Relaxed structures from a DFT study of SiClF2 adsorbed on Si-terminated NbSi2(10-12)

They can include metastable forms and reference structures, such as a clean host or a free molecule. Learned potentials proposed many of the starting structures, and made any amorphous part.

A slab (ClF2Nb27Si61), relaxed in rev-vdW-DF2 with the first 45 atoms held:
91
Lattice="14.3393 0 0 -4.658 10.7008 0 0 0 22.5" pbc="T T F"
Si 10.837 1.617 6
Si 6.56 2.243 6.037
Si -0.275 5.184 6
Si 9.787 5.81 6.037
Si 2.952 8.751 6
Si -1.325 9.377 6.037
Si 13.782 0.504 6.487
Si 2.67 4.071 6.487
Si 5.897 7.638 6.487
Nb 8.364 0.541 6.881
Si 4.105 1.081 6.863
Nb 11.592 4.108 6.881
Si 7.332 4.648 6.863
Nb 0.479 7.674 6.881
Si 10.559 8.215 6.863
Nb 0.284 2.986 7.313
Nb 3.511 6.553 7.313
Nb 6.738 10.12 7.313
Nb 1.702 0.082 7.744
Nb 4.929 3.648 7.744
Nb 8.156 7.215 7.744
Si 9.119 3.031 7.763
Si -1.993 6.598 7.763
Si 1.234 10.165 7.763
Si 12.238 1.901 8.138
Si 1.126 5.468 8.138
Si 4.353 9.035 8.138
Si 6.803 2.023 8.588
Si 2.526 2.649 8.626
Si 10.03 5.59 8.588
Si 5.753 6.216 8.626
Si -1.082 9.157 8.588
Si 8.981 9.783 8.626
Si 9.748 0.911 9.076
Si -1.364 4.478 9.076
Si 1.863 8.045 9.076
Nb 4.331 0.947 9.47
Si 0.071 1.487 9.451
Nb 7.558 4.514 9.47
Si 3.298 5.054 9.451
Nb 10.785 8.081 9.47
Si 6.525 8.621 9.451
Nb 10.589 3.393 9.901
Nb -0.523 6.96 9.901
Nb 2.704 10.526 9.901
Nb 12.004 0.496 10.311
Si 5.082 3.424 10.322
Nb 0.892 4.059 10.311
Si 8.309 6.993 10.334
Nb 4.119 7.631 10.305
Si -2.798 10.563 10.322
Si 8.217 2.306 10.714
Si 0.332 9.442 10.706
Si 11.446 5.866 10.758
Si 2.731 2.432 11.25
Si 12.833 3.069 11.178
Si 5.945 5.996 11.221
Si 1.726 6.634 11.175
Si 9.176 9.55 11.228
Si 4.947 10.2 11.182
Si 5.698 1.331 11.715
Si 8.956 4.905 11.698
Si -2.177 8.471 11.698
Nb 0.311 1.384 12.037
Nb 3.538 4.95 12.035
Nb 6.752 8.518 12.028
Si 10.504 1.861 12.213
Si -0.625 5.436 12.198
Si 2.579 9.024 12.206
Nb 3.355 0.207 12.415
Nb 6.579 3.785 12.415
Nb 9.812 7.351 12.492
Nb 7.954 0.851 12.86
Si 1.184 3.798 12.95
Si 4.386 7.346 12.943
Nb 0.09 8.024 12.858
Si 12.306 0.183 12.955
Nb 11.194 4.445 12.951
Si 4.183 2.639 13.221
Si 7.404 6.216 13.187
Si -3.717 9.804 13.187
Si 8.874 3.187 13.475
Si -2.105 6.869 13.544
Si 12.861 2.6 13.561
Si 1.715 6.183 13.577
Si 4.904 9.703 13.579
Si 1.028 10.423 13.602
Si 9.741 6.967 15.084
Cl 10.506 4.906 15.557
F 8.376 6.932 15.959
F 10.704 7.793 16.091

A slab (ClF2Nb27Si61), relaxed in rev-vdW-DF2 with the first 45 atoms held:
91
Lattice="14.3393 0 0 -4.658 10.7008 0 0 0 22.5" pbc="T T F"
Si 10.837 1.617 6
Si 6.56 2.243 6.037
Si -0.275 5.184 6
Si 9.787 5.81 6.037
Si 2.952 8.751 6
Si -1.325 9.377 6.037
Si 13.782 0.504 6.487
Si 2.67 4.071 6.487
Si 5.897 7.638 6.487
Nb 8.364 0.541 6.881
Si 4.105 1.081 6.863
Nb 11.592 4.108 6.881
Si 7.332 4.648 6.863
Nb 0.479 7.674 6.881
Si 10.559 8.215 6.863
Nb 0.284 2.986 7.313
Nb 3.511 6.553 7.313
Nb 6.738 10.12 7.313
Nb 1.702 0.082 7.744
Nb 4.929 3.648 7.744
Nb 8.156 7.215 7.744
Si 9.119 3.031 7.763
Si -1.993 6.598 7.763
Si 1.234 10.165 7.763
Si 12.238 1.901 8.138
Si 1.126 5.468 8.138
Si 4.353 9.035 8.138
Si 6.803 2.023 8.588
Si 2.526 2.649 8.626
Si 10.03 5.59 8.588
Si 5.753 6.216 8.626
Si -1.082 9.157 8.588
Si 8.981 9.783 8.626
Si 9.748 0.911 9.076
Si -1.364 4.478 9.076
Si 1.863 8.045 9.076
Nb 4.331 0.947 9.47
Si 0.071 1.487 9.451
Nb 7.558 4.514 9.47
Si 3.298 5.054 9.451
Nb 10.785 8.081 9.47
Si 6.525 8.621 9.451
Nb 10.589 3.393 9.901
Nb -0.523 6.96 9.901
Nb 2.704 10.526 9.901
Nb 12.009 0.489 10.313
Si 5.079 3.418 10.325
Nb 0.896 4.057 10.307
Si 8.335 7.003 10.345
Nb 4.112 7.631 10.303
Si -2.799 10.557 10.322
Si 8.218 2.304 10.712
Si 11.436 5.888 10.73
Si 0.329 9.439 10.707
Si 12.846 3.054 11.156
Si 5.926 5.977 11.182
Si 1.726 6.634 11.176
Si 4.944 10.201 11.183
Si 2.731 2.429 11.257
Si 9.181 9.546 11.262
Si 5.705 1.324 11.712
Si 8.932 4.921 11.719
Si -2.191 8.461 11.708
Nb 0.316 1.375 12.038
Nb 3.533 4.947 12.036
Nb 6.741 8.51 12.029
Si 10.477 1.864 12.203
Si -0.626 5.441 12.186
Si 2.575 9.028 12.21
Nb 3.357 0.201 12.412
Nb 6.58 3.776 12.417
Nb 9.794 7.34 12.515
Nb 7.961 0.867 12.864
Si 1.169 3.793 12.945
Nb 11.21 4.434 12.884
Si 4.389 7.341 12.936
Nb 0.081 8.016 12.857
Si 12.27 0.188 12.959
Si 4.201 2.633 13.216
Si 7.269 6.222 13.172
Si -3.674 9.796 13.21
Si 12.824 2.571 13.538
Si 8.903 3.237 13.515
Si 1.711 6.18 13.576
Si -2.115 6.829 13.562
Si 4.892 9.703 13.583
Si 1.031 10.428 13.604
Si 10.635 5.032 15.35
Cl 9.323 6.825 15.279
F 9.763 4.098 16.344
F 11.779 5.553 16.368

A slab (ClF2Nb27Si61), relaxed in rev-vdW-DF2 with the first 45 atoms held:
91
Lattice="14.3393 0 0 -4.658 10.7008 0 0 0 22.5" pbc="T T F"
Si 10.837 1.617 6
Si 6.56 2.243 6.037
Si -0.275 5.184 6
Si 9.787 5.81 6.037
Si 2.952 8.751 6
Si -1.325 9.377 6.037
Si 13.782 0.504 6.487
Si 2.67 4.071 6.487
Si 5.897 7.638 6.487
Nb 8.364 0.541 6.881
Si 4.105 1.081 6.863
Nb 11.592 4.108 6.881
Si 7.332 4.648 6.863
Nb 0.479 7.674 6.881
Si 10.559 8.215 6.863
Nb 0.284 2.986 7.313
Nb 3.511 6.553 7.313
Nb 6.738 10.12 7.313
Nb 1.702 0.082 7.744
Nb 4.929 3.648 7.744
Nb 8.156 7.215 7.744
Si 9.119 3.031 7.763
Si -1.993 6.598 7.763
Si 1.234 10.165 7.763
Si 12.238 1.901 8.138
Si 1.126 5.468 8.138
Si 4.353 9.035 8.138
Si 6.803 2.023 8.588
Si 2.526 2.649 8.626
Si 10.03 5.59 8.588
Si 5.753 6.216 8.626
Si -1.082 9.157 8.588
Si 8.981 9.783 8.626
Si 9.748 0.911 9.076
Si -1.364 4.478 9.076
Si 1.863 8.045 9.076
Nb 4.331 0.947 9.47
Si 0.071 1.487 9.451
Nb 7.558 4.514 9.47
Si 3.298 5.054 9.451
Nb 10.785 8.081 9.47
Si 6.525 8.621 9.451
Nb 10.589 3.393 9.901
Nb -0.523 6.96 9.901
Nb 2.704 10.526 9.901
Nb 12.004 0.492 10.308
Si 5.093 3.426 10.322
Nb 0.897 4.061 10.313
Si 8.309 6.99 10.325
Nb 4.124 7.628 10.309
Si -2.803 10.563 10.32
Si 8.22 2.303 10.713
Si 11.444 5.868 10.711
Si 0.335 9.456 10.7
Si 1.737 6.63 11.132
Si 12.833 3.061 11.184
Si 9.182 9.564 11.247
Si 4.95 10.204 11.186
Si 2.722 2.433 11.263
Si 5.957 5.998 11.259
Si 5.712 1.328 11.705
Si 8.935 4.893 11.714
Si -2.175 8.476 11.698
Nb 0.309 1.377 12.036
Nb 3.54 4.943 12.041
Nb 6.764 8.516 12.039
Si 10.461 1.896 12.218
Si -0.644 5.443 12.212
Si 2.584 9.031 12.211
Nb 3.36 0.205 12.399
Nb 6.588 3.769 12.411
Nb 9.815 7.344 12.415
Si 12.274 0.217 12.945
Nb 7.961 0.882 12.87
Nb 11.193 4.438 12.866
Si 4.388 7.367 12.942
Nb 0.094 8.011 12.867
Si 1.139 3.775 12.959
Si 4.213 2.626 13.209
Si 7.429 6.201 13.215
Si -3.704 9.77 13.211
Si 1.72 6.16 13.496
Si -2.201 6.829 13.538
Si 12.805 2.587 13.585
Si 8.917 3.296 13.607
Si 4.928 9.741 13.586
Si 1.039 10.414 13.603
Si -0.143 7.866 15.497
F -1.287 8.808 16.144
Cl -0.528 5.974 16.344
F 1.194 8.326 16.286

A slab (ClF2Nb27Si61), relaxed in rev-vdW-DF2 with the first 45 atoms held:
91
Lattice="14.3393 0 0 -4.658 10.7008 0 0 0 22.5" pbc="T T F"
Si 10.837 1.617 6
Si 6.56 2.243 6.037
Si -0.275 5.184 6
Si 9.787 5.81 6.037
Si 2.952 8.751 6
Si -1.325 9.377 6.037
Si 13.782 0.504 6.487
Si 2.67 4.071 6.487
Si 5.897 7.638 6.487
Nb 8.364 0.541 6.881
Si 4.105 1.081 6.863
Nb 11.592 4.108 6.881
Si 7.332 4.648 6.863
Nb 0.479 7.674 6.881
Si 10.559 8.215 6.863
Nb 0.284 2.986 7.313
Nb 3.511 6.553 7.313
Nb 6.738 10.12 7.313
Nb 1.702 0.082 7.744
Nb 4.929 3.648 7.744
Nb 8.156 7.215 7.744
Si 9.119 3.031 7.763
Si -1.993 6.598 7.763
Si 1.234 10.165 7.763
Si 12.238 1.901 8.138
Si 1.126 5.468 8.138
Si 4.353 9.035 8.138
Si 6.803 2.023 8.588
Si 2.526 2.649 8.626
Si 10.03 5.59 8.588
Si 5.753 6.216 8.626
Si -1.082 9.157 8.588
Si 8.981 9.783 8.626
Si 9.748 0.911 9.076
Si -1.364 4.478 9.076
Si 1.863 8.045 9.076
Nb 4.331 0.947 9.47
Si 0.071 1.487 9.451
Nb 7.558 4.514 9.47
Si 3.298 5.054 9.451
Nb 10.785 8.081 9.47
Si 6.525 8.621 9.451
Nb 10.589 3.393 9.901
Nb -0.523 6.96 9.901
Nb 2.704 10.526 9.901
Nb 11.992 0.495 10.301
Si 5.085 3.417 10.322
Nb 0.897 4.06 10.3
Si 8.305 6.982 10.322
Nb 4.12 7.624 10.306
Si -2.777 10.567 10.352
Si 8.221 2.301 10.704
Si 11.45 5.865 10.705
Si 0.332 9.441 10.72
Si 12.843 3.066 11.194
Si 1.718 6.626 11.173
Si 9.117 9.528 11.188
Si 4.945 10.192 11.177
Si 2.708 2.41 11.267
Si 5.951 5.988 11.251
Si 5.719 1.289 11.709
Si 8.943 4.883 11.701
Si -2.153 8.433 11.711
Nb 3.538 4.954 12.032
Nb 6.747 8.5 12.033
Nb 0.292 1.367 12.161
Si 10.442 1.903 12.191
Si -0.657 5.454 12.222
Si 2.594 9.011 12.202
Nb 6.602 3.764 12.4
Nb 9.811 7.313 12.412
Nb 3.36 0.199 12.489
Si 12.186 0.201 12.93
Nb 7.973 0.881 12.861
Si 1.164 3.862 12.887
Nb 11.189 4.448 12.863
Si 4.388 7.359 12.948
Nb 0.09 8.007 12.861
Si 4.278 2.686 13.137
Si -3.784 9.699 13.093
Si 7.433 6.191 13.201
Si 12.693 2.532 13.598
Si 8.923 3.292 13.607
Si 1.744 6.201 13.586
Si -2.176 6.839 13.617
Si 4.925 9.731 13.576
Si 1.095 10.384 13.598
Si 0.892 1.346 14.717
Cl 2.728 0.185 15.168
F 1.311 2.671 15.558
F -0.116 0.637 15.768
